Relaxed surfaces of Ti3Pd19Mg2Au4 (C2/m)

Miller indices refer to the conventional cell with roughly a = 9.6 Å, b = 5.6 Å, c = 16.4 Å, beta = 101.3°. A slab's termination, or an adsorbate's site, needn't be the most stable one. Unless it was free, the lattice is the bulk crystal's, which may come from another functional.

A (001) slab (4 Au, 2 Mg, 19 Pd and 3 Ti atoms), relaxed in r2SCAN:
28
Lattice="5.5736 0 0 2.7814 4.8301 0 0 0 28.2291" pbc="T T F"
Au 4.181 0.808 7.331
Au 2.787 3.22 7.331
Pd 1.4 0.809 7.387
Pd 5.572 3.221 7.414
Mg 2.756 1.593 9.629
Pd 5.559 1.59 9.694
Pd 4.152 4.024 9.694
Pd 6.944 4.014 9.699
Ti 8.342 4.823 11.803
Pd 4.169 2.41 11.919
Pd 6.922 2.413 11.925
Pd 5.546 4.794 11.925
Pd 1.373 0.794 14.115
Pd 4.16 0.794 14.115
Pd 2.764 3.209 14.115
Ti 5.551 3.209 14.115
Pd 5.556 1.623 16.304
Pd 4.179 4.004 16.304
Pd 6.932 4.007 16.31
Ti 2.759 1.595 16.426
Pd 4.158 2.404 18.53
Pd 6.95 2.394 18.535
Pd 5.543 4.828 18.535
Mg 8.345 4.824 18.6
Pd 1.346 0.778 20.842
Pd 5.53 3.197 20.815
Au 4.139 0.779 20.899
Au 2.741 3.198 20.899

A (001) slab with H added as an adsorbate (12 Au, 1 H, 6 Mg, 57 Pd and 9 Ti atoms), relaxed in r2SCAN with the first 48 atoms held:
85
Lattice="8.355 4.8301 0 -0.0109 9.6601 0 0 0 28.2291" pbc="T T F"
Pd 1.4 0.809 6.137
Au 2.787 3.22 6.081
Au 1.388 5.638 6.081
Pd 4.181 5.639 6.137
Au 6.962 5.638 6.081
Au -0.006 8.05 6.081
Au 5.568 8.05 6.081
Au 4.17 10.468 6.081
Pd 6.963 10.469 6.137
Pd -0.002 3.221 6.164
Pd 5.572 3.221 6.164
Pd 2.78 8.051 6.164
Mg 2.756 1.593 8.379
Pd 1.37 4.014 8.449
Pd 4.152 4.024 8.444
Pd 6.944 4.014 8.449
Pd 2.766 6.42 8.444
Mg 5.537 6.423 8.379
Pd 8.34 6.42 8.444
Pd 4.151 8.844 8.449
Pd 1.359 8.854 8.444
Pd 6.933 8.854 8.444
Pd 5.548 11.25 8.444
Mg 8.319 11.253 8.379
Ti 2.768 4.823 10.553
Ti 8.342 4.823 10.553
Ti 5.55 9.653 10.553
Pd 1.349 2.413 10.675
Pd 4.169 2.41 10.669
Pd 5.546 4.794 10.675
Pd 1.377 7.24 10.669
Pd 4.13 7.243 10.675
Pd 6.951 7.24 10.669
Pd 2.753 9.624 10.675
Pd 8.327 9.624 10.675
Pd 6.911 12.073 10.675
Pd 1.373 0.794 12.865
Pd 2.764 3.209 12.865
Ti 5.551 3.209 12.865
Pd 1.368 5.624 12.865
Pd 4.155 5.624 12.865
Pd 6.941 5.624 12.865
Ti 2.758 8.039 12.865
Pd 5.545 8.039 12.865
Ti 8.332 8.039 12.865
Pd 4.149 10.454 12.865
Pd 6.936 10.454 12.865
Pd 8.327 12.869 12.865
Pd 1.356 4.007 15.058
Pd 4.176 4.004 15.058
Pd 6.93 4.007 15.067
Pd 2.763 6.454 15.054
Pd 8.337 6.452 15.051
Pd 1.386 8.834 15.052
Pd 4.138 8.841 15.054
Pd 6.958 8.831 15.052
Pd 5.549 11.285 15.057
Ti 2.76 1.595 15.18
Ti 5.542 6.422 15.179
Ti 8.333 11.246 15.168
Pd 1.376 2.399 17.286
Pd 4.148 2.401 17.283
Pd 5.532 4.829 17.296
Mg 8.345 4.826 17.346
Pd 1.359 7.232 17.276
Pd 4.153 7.225 17.282
Pd 6.937 7.23 17.277
Pd 2.748 9.657 17.282
Mg 5.552 9.654 17.345
Pd 8.317 9.662 17.279
Pd 6.933 12.06 17.289
Mg 2.762 4.825 17.35
Au 1.334 5.607 19.641
Pd 4.121 5.625 19.623
Au 6.936 5.608 19.645
Pd 2.739 8.018 19.56
Au 5.528 8.022 19.641
Pd 8.312 8.018 19.558
Pd 1.337 10.431 19.582
Au 4.128 10.412 19.64
Pd 6.912 10.424 19.586
Pd 5.543 12.823 19.595
Au 8.316 12.852 19.644
Au 2.71 3.172 19.673
H 4.312 4.069 20.403

A (001) slab with H added as an adsorbate (12 Au, 1 H, 6 Mg, 57 Pd and 9 Ti atoms), relaxed in r2SCAN with the first 48 atoms held:
85
Lattice="8.355 4.8301 0 -0.0109 9.6601 0 0 0 28.2291" pbc="T T F"
Pd 1.4 0.809 6.137
Au 2.787 3.22 6.081
Au 1.388 5.638 6.081
Pd 4.181 5.639 6.137
Au 6.962 5.638 6.081
Au -0.006 8.05 6.081
Au 5.568 8.05 6.081
Au 4.17 10.468 6.081
Pd 6.963 10.469 6.137
Pd -0.002 3.221 6.164
Pd 5.572 3.221 6.164
Pd 2.78 8.051 6.164
Mg 2.756 1.593 8.379
Pd 1.37 4.014 8.449
Pd 4.152 4.024 8.444
Pd 6.944 4.014 8.449
Pd 2.766 6.42 8.444
Mg 5.537 6.423 8.379
Pd 8.34 6.42 8.444
Pd 4.151 8.844 8.449
Pd 1.359 8.854 8.444
Pd 6.933 8.854 8.444
Pd 5.548 11.25 8.444
Mg 8.319 11.253 8.379
Ti 2.768 4.823 10.553
Ti 8.342 4.823 10.553
Ti 5.55 9.653 10.553
Pd 1.349 2.413 10.675
Pd 4.169 2.41 10.669
Pd 5.546 4.794 10.675
Pd 1.377 7.24 10.669
Pd 4.13 7.243 10.675
Pd 6.951 7.24 10.669
Pd 2.753 9.624 10.675
Pd 8.327 9.624 10.675
Pd 6.911 12.073 10.675
Pd 1.373 0.794 12.865
Pd 2.764 3.209 12.865
Ti 5.551 3.209 12.865
Pd 1.368 5.624 12.865
Pd 4.155 5.624 12.865
Pd 6.941 5.624 12.865
Ti 2.758 8.039 12.865
Pd 5.545 8.039 12.865
Ti 8.332 8.039 12.865
Pd 4.149 10.454 12.865
Pd 6.936 10.454 12.865
Pd 8.327 12.869 12.865
Pd 1.359 4.008 15.065
Pd 4.18 4.004 15.053
Pd 2.763 6.454 15.053
Pd 8.332 6.453 15.058
Pd 1.385 8.832 15.053
Pd 4.138 8.84 15.056
Pd 6.958 8.83 15.058
Pd 5.542 11.283 15.053
Pd 6.922 13.664 15.056
Ti 5.53 6.419 15.168
Ti 2.75 11.255 15.181
Ti 8.322 11.257 15.181
Pd 1.39 2.398 17.289
Pd 4.159 2.417 17.288
Mg 2.785 4.832 17.345
Pd 5.555 4.838 17.275
Pd 1.378 7.228 17.288
Pd 4.172 7.23 17.275
Pd 6.955 7.243 17.291
Pd 2.754 9.662 17.279
Mg 5.556 9.66 17.345
Pd 8.334 9.668 17.289
Pd 6.945 12.055 17.279
Mg 8.341 14.485 17.345
Pd 4.144 5.618 19.578
Au 6.919 5.605 19.643
Pd 2.74 8.031 19.56
Au 5.518 8.029 19.643
Pd 8.297 8.018 19.598
Pd 1.34 10.424 19.585
Au 4.134 10.432 19.641
Pd 6.899 10.449 19.585
Pd 5.524 12.857 19.56
Au 8.301 12.867 19.641
Au 2.785 3.183 19.677
Au 1.356 5.655 19.677
H 1.211 3.922 20.476

A (001) slab with H added as an adsorbate (12 Au, 1 H, 6 Mg, 57 Pd and 9 Ti atoms), relaxed in r2SCAN with the first 48 atoms held:
85
Lattice="8.355 4.8301 0 -0.0109 9.6601 0 0 0 28.2291" pbc="T T F"
Pd 1.4 0.809 6.137
Au 2.787 3.22 6.081
Au 1.388 5.638 6.081
Pd 4.181 5.639 6.137
Au 6.962 5.638 6.081
Au -0.006 8.05 6.081
Au 5.568 8.05 6.081
Au 4.17 10.468 6.081
Pd 6.963 10.469 6.137
Pd -0.002 3.221 6.164
Pd 5.572 3.221 6.164
Pd 2.78 8.051 6.164
Mg 2.756 1.593 8.379
Pd 1.37 4.014 8.449
Pd 4.152 4.024 8.444
Pd 6.944 4.014 8.449
Pd 2.766 6.42 8.444
Mg 5.537 6.423 8.379
Pd 8.34 6.42 8.444
Pd 4.151 8.844 8.449
Pd 1.359 8.854 8.444
Pd 6.933 8.854 8.444
Pd 5.548 11.25 8.444
Mg 8.319 11.253 8.379
Ti 2.768 4.823 10.553
Ti 8.342 4.823 10.553
Ti 5.55 9.653 10.553
Pd 1.349 2.413 10.675
Pd 4.169 2.41 10.669
Pd 5.546 4.794 10.675
Pd 1.377 7.24 10.669
Pd 4.13 7.243 10.675
Pd 6.951 7.24 10.669
Pd 2.753 9.624 10.675
Pd 8.327 9.624 10.675
Pd 6.911 12.073 10.675
Pd 1.373 0.794 12.865
Pd 2.764 3.209 12.865
Ti 5.551 3.209 12.865
Pd 1.368 5.624 12.865
Pd 4.155 5.624 12.865
Pd 6.941 5.624 12.865
Ti 2.758 8.039 12.865
Pd 5.545 8.039 12.865
Ti 8.332 8.039 12.865
Pd 4.149 10.454 12.865
Pd 6.936 10.454 12.865
Pd 8.327 12.869 12.865
Pd 1.357 4.01 15.057
Pd 4.181 4.006 15.062
Pd 6.932 4.008 15.072
Pd 2.761 6.454 15.052
Pd 8.34 6.454 15.051
Pd 1.389 8.836 15.051
Pd 4.141 8.835 15.057
Pd 6.96 8.831 15.052
Pd 5.547 11.284 15.062
Ti 2.752 1.591 15.157
Ti 5.542 6.436 15.155
Ti 8.332 11.251 15.155
Pd 1.383 2.397 17.278
Pd 4.145 2.396 17.282
Mg 2.767 4.828 17.35
Pd 5.54 4.841 17.295
Mg 8.349 4.827 17.348
Pd 1.36 7.238 17.275
Pd 4.16 7.217 17.279
Pd 6.94 7.227 17.275
Mg 5.554 9.649 17.35
Pd 2.757 9.662 17.278
Pd 8.319 9.664 17.279
Pd 6.948 12.045 17.295
Pd 1.349 0.78 19.578
Au 2.733 3.198 19.645
Pd 5.533 3.199 19.572
Au 1.349 5.611 19.64
Pd 4.13 5.611 19.591
Au 6.93 5.62 19.648
Pd 2.74 8.027 19.556
Au 5.524 8.029 19.64
Pd 8.313 8.029 19.556
Au 4.124 10.432 19.645
Pd 6.913 10.44 19.591
Au 8.317 12.862 19.648
H 5.469 3.162 21.099

A (001) slab with OH added as an adsorbate (12 Au, 1 H, 6 Mg, 1 O, 57 Pd and 9 Ti atoms), relaxed in r2SCAN with the first 48 atoms held:
86
Lattice="8.355 4.8301 0 -0.0109 9.6601 0 0 0 28.2291" pbc="T T F"
Pd 1.4 0.809 6.137
Au 2.787 3.22 6.081
Au 1.388 5.638 6.081
Pd 4.181 5.639 6.137
Au 6.962 5.638 6.081
Au -0.006 8.05 6.081
Au 5.568 8.05 6.081
Au 4.17 10.468 6.081
Pd 6.963 10.469 6.137
Pd -0.002 3.221 6.164
Pd 5.572 3.221 6.164
Pd 2.78 8.051 6.164
Mg 2.756 1.593 8.379
Pd 1.37 4.014 8.449
Pd 4.152 4.024 8.444
Pd 6.944 4.014 8.449
Pd 2.766 6.42 8.444
Mg 5.537 6.423 8.379
Pd 8.34 6.42 8.444
Pd 4.151 8.844 8.449
Pd 1.359 8.854 8.444
Pd 6.933 8.854 8.444
Pd 5.548 11.25 8.444
Mg 8.319 11.253 8.379
Ti 2.768 4.823 10.553
Ti 8.342 4.823 10.553
Ti 5.55 9.653 10.553
Pd 1.349 2.413 10.675
Pd 4.169 2.41 10.669
Pd 5.546 4.794 10.675
Pd 1.377 7.24 10.669
Pd 4.13 7.243 10.675
Pd 6.951 7.24 10.669
Pd 2.753 9.624 10.675
Pd 8.327 9.624 10.675
Pd 6.911 12.073 10.675
Pd 1.373 0.794 12.865
Pd 2.764 3.209 12.865
Ti 5.551 3.209 12.865
Pd 1.368 5.624 12.865
Pd 4.155 5.624 12.865
Pd 6.941 5.624 12.865
Ti 2.758 8.039 12.865
Pd 5.545 8.039 12.865
Ti 8.332 8.039 12.865
Pd 4.149 10.454 12.865
Pd 6.936 10.454 12.865
Pd 8.327 12.869 12.865
Pd 4.19 4.011 15.044
Pd 2.76 6.453 15.047
Pd 1.388 8.834 15.045
Pd 1.368 3.99 15.073
Pd 8.35 6.452 15.068
Pd 4.138 8.843 15.056
Pd 6.96 8.828 15.052
Pd 5.549 11.285 15.056
Pd 6.933 13.659 15.067
Ti 5.543 6.419 15.181
Ti 2.759 11.251 15.157
Ti 8.32 11.256 15.185
Pd 1.346 2.421 17.346
Pd 4.135 2.413 17.262
Mg 2.776 4.825 17.329
Pd 5.551 4.827 17.278
Mg 8.34 4.829 17.35
Pd 1.353 7.248 17.262
Pd 4.151 7.226 17.262
Pd 6.927 7.242 17.29
Pd 2.733 9.684 17.269
Mg 5.542 9.665 17.346
Pd 8.305 9.673 17.285
Pd 6.912 12.026 17.321
Pd 2.73 8.048 19.544
Pd 1.358 0.784 19.595
Pd -0.003 3.203 19.645
Au 1.408 5.649 19.594
Pd 4.147 5.601 19.575
Au 6.926 5.61 19.638
Au 5.469 8.017 19.591
Pd 6.947 10.442 19.642
Au 4.139 10.455 19.628
Pd 5.532 12.861 19.566
Au 8.313 12.877 19.645
Au 2.775 3.204 19.655
O 7.469 9.065 21.264
H 8.177 9.471 21.779

A (001) slab with OH added as an adsorbate (12 Au, 1 H, 6 Mg, 1 O, 57 Pd and 9 Ti atoms), relaxed in r2SCAN with the first 48 atoms held:
86
Lattice="8.355 4.8301 0 -0.0109 9.6601 0 0 0 28.2291" pbc="T T F"
Pd 1.4 0.809 6.137
Au 2.787 3.22 6.081
Au 1.388 5.638 6.081
Pd 4.181 5.639 6.137
Au 6.962 5.638 6.081
Au -0.006 8.05 6.081
Au 5.568 8.05 6.081
Au 4.17 10.468 6.081
Pd 6.963 10.469 6.137
Pd -0.002 3.221 6.164
Pd 5.572 3.221 6.164
Pd 2.78 8.051 6.164
Mg 2.756 1.593 8.379
Pd 1.37 4.014 8.449
Pd 4.152 4.024 8.444
Pd 6.944 4.014 8.449
Pd 2.766 6.42 8.444
Mg 5.537 6.423 8.379
Pd 8.34 6.42 8.444
Pd 4.151 8.844 8.449
Pd 1.359 8.854 8.444
Pd 6.933 8.854 8.444
Pd 5.548 11.25 8.444
Mg 8.319 11.253 8.379
Ti 2.768 4.823 10.553
Ti 8.342 4.823 10.553
Ti 5.55 9.653 10.553
Pd 1.349 2.413 10.675
Pd 4.169 2.41 10.669
Pd 5.546 4.794 10.675
Pd 1.377 7.24 10.669
Pd 4.13 7.243 10.675
Pd 6.951 7.24 10.669
Pd 2.753 9.624 10.675
Pd 8.327 9.624 10.675
Pd 6.911 12.073 10.675
Pd 1.373 0.794 12.865
Pd 2.764 3.209 12.865
Ti 5.551 3.209 12.865
Pd 1.368 5.624 12.865
Pd 4.155 5.624 12.865
Pd 6.941 5.624 12.865
Ti 2.758 8.039 12.865
Pd 5.545 8.039 12.865
Ti 8.332 8.039 12.865
Pd 4.149 10.454 12.865
Pd 6.936 10.454 12.865
Pd 8.327 12.869 12.865
Pd 8.326 6.457 15.043
Pd 5.548 11.286 15.044
Ti 2.76 1.614 15.144
Pd 1.356 4.005 15.058
Pd 4.177 4.004 15.051
Pd 6.931 4.009 15.056
Pd 2.763 6.458 15.053
Pd 6.963 8.847 15.061
Pd 1.397 8.854 15.07
Pd 4.132 8.853 15.078
Ti 5.545 6.431 15.177
Ti 8.325 11.255 15.187
Pd 1.382 2.356 17.261
Pd -0.005 4.819 17.308
Mg 2.757 4.804 17.346
Pd 5.532 4.822 17.276
Pd 1.36 7.207 17.285
Pd 4.161 7.205 17.291
Pd 6.938 7.228 17.269
Mg 5.556 9.646 17.347
Pd 4.136 12.036 17.258
Pd 6.937 12.041 17.268
Mg 8.328 14.479 17.34
Pd 2.747 9.615 17.36
Pd 5.515 3.193 19.547
Pd 1.33 0.785 19.593
Au 2.734 3.18 19.625
Pd 4.132 5.587 19.556
Au 6.908 5.612 19.643
Au 5.536 8.031 19.641
Pd 8.3 8.006 19.554
Pd 2.74 8.059 19.625
Pd 6.893 10.438 19.579
Au 8.259 12.868 19.598
Au 1.31 5.571 19.665
Au 4.137 10.456 19.654
O 2.335 6.932 21.32
H 3.152 6.62 21.731

A (001) slab with OH added as an adsorbate (12 Au, 1 H, 6 Mg, 1 O, 57 Pd and 9 Ti atoms), relaxed in r2SCAN with the first 48 atoms held:
86
Lattice="8.355 4.8301 0 -0.0109 9.6601 0 0 0 28.2291" pbc="T T F"
Pd 1.4 0.809 6.137
Au 2.787 3.22 6.081
Au 1.388 5.638 6.081
Pd 4.181 5.639 6.137
Au 6.962 5.638 6.081
Au -0.006 8.05 6.081
Au 5.568 8.05 6.081
Au 4.17 10.468 6.081
Pd 6.963 10.469 6.137
Pd -0.002 3.221 6.164
Pd 5.572 3.221 6.164
Pd 2.78 8.051 6.164
Mg 2.756 1.593 8.379
Pd 1.37 4.014 8.449
Pd 4.152 4.024 8.444
Pd 6.944 4.014 8.449
Pd 2.766 6.42 8.444
Mg 5.537 6.423 8.379
Pd 8.34 6.42 8.444
Pd 4.151 8.844 8.449
Pd 1.359 8.854 8.444
Pd 6.933 8.854 8.444
Pd 5.548 11.25 8.444
Mg 8.319 11.253 8.379
Ti 2.768 4.823 10.553
Ti 8.342 4.823 10.553
Ti 5.55 9.653 10.553
Pd 1.349 2.413 10.675
Pd 4.169 2.41 10.669
Pd 5.546 4.794 10.675
Pd 1.377 7.24 10.669
Pd 4.13 7.243 10.675
Pd 6.951 7.24 10.669
Pd 2.753 9.624 10.675
Pd 8.327 9.624 10.675
Pd 6.911 12.073 10.675
Pd 1.373 0.794 12.865
Pd 2.764 3.209 12.865
Ti 5.551 3.209 12.865
Pd 1.368 5.624 12.865
Pd 4.155 5.624 12.865
Pd 6.941 5.624 12.865
Ti 2.758 8.039 12.865
Pd 5.545 8.039 12.865
Ti 8.332 8.039 12.865
Pd 4.149 10.454 12.865
Pd 6.936 10.454 12.865
Pd 8.327 12.869 12.865
Pd 4.178 3.999 15.046
Pd 6.965 8.833 15.049
Pd 1.365 4.001 15.063
Pd 8.344 6.45 15.061
Pd 2.765 6.451 15.052
Pd 1.385 8.83 15.052
Pd 4.142 8.839 15.057
Pd 5.557 11.282 15.061
Pd 6.923 13.667 15.061
Ti 2.759 1.603 15.195
Ti 5.536 6.426 15.187
Ti 8.313 11.256 15.199
Pd 1.359 2.369 17.328
Pd 4.151 2.407 17.274
Mg 2.766 4.825 17.346
Pd 5.531 4.833 17.27
Pd 1.351 7.236 17.278
Pd 4.149 7.238 17.276
Pd 6.931 7.24 17.272
Pd 2.735 9.671 17.28
Mg 5.552 9.665 17.347
Pd 8.324 9.66 17.278
Pd 6.949 12.078 17.317
Mg 8.33 14.478 17.372
Pd 2.758 8.02 19.541
Pd 1.328 0.804 19.64
Au 2.727 3.214 19.643
Pd 5.49 3.211 19.564
Au 1.333 5.613 19.636
Pd 4.106 5.618 19.583
Au 6.872 5.635 19.609
Au 5.51 8.048 19.646
Pd 8.285 8.052 19.572
Pd 6.893 10.444 19.582
Au 4.121 10.457 19.641
Au 8.26 12.846 19.684
O 0.812 9.347 21.365
H 1.597 8.933 21.746
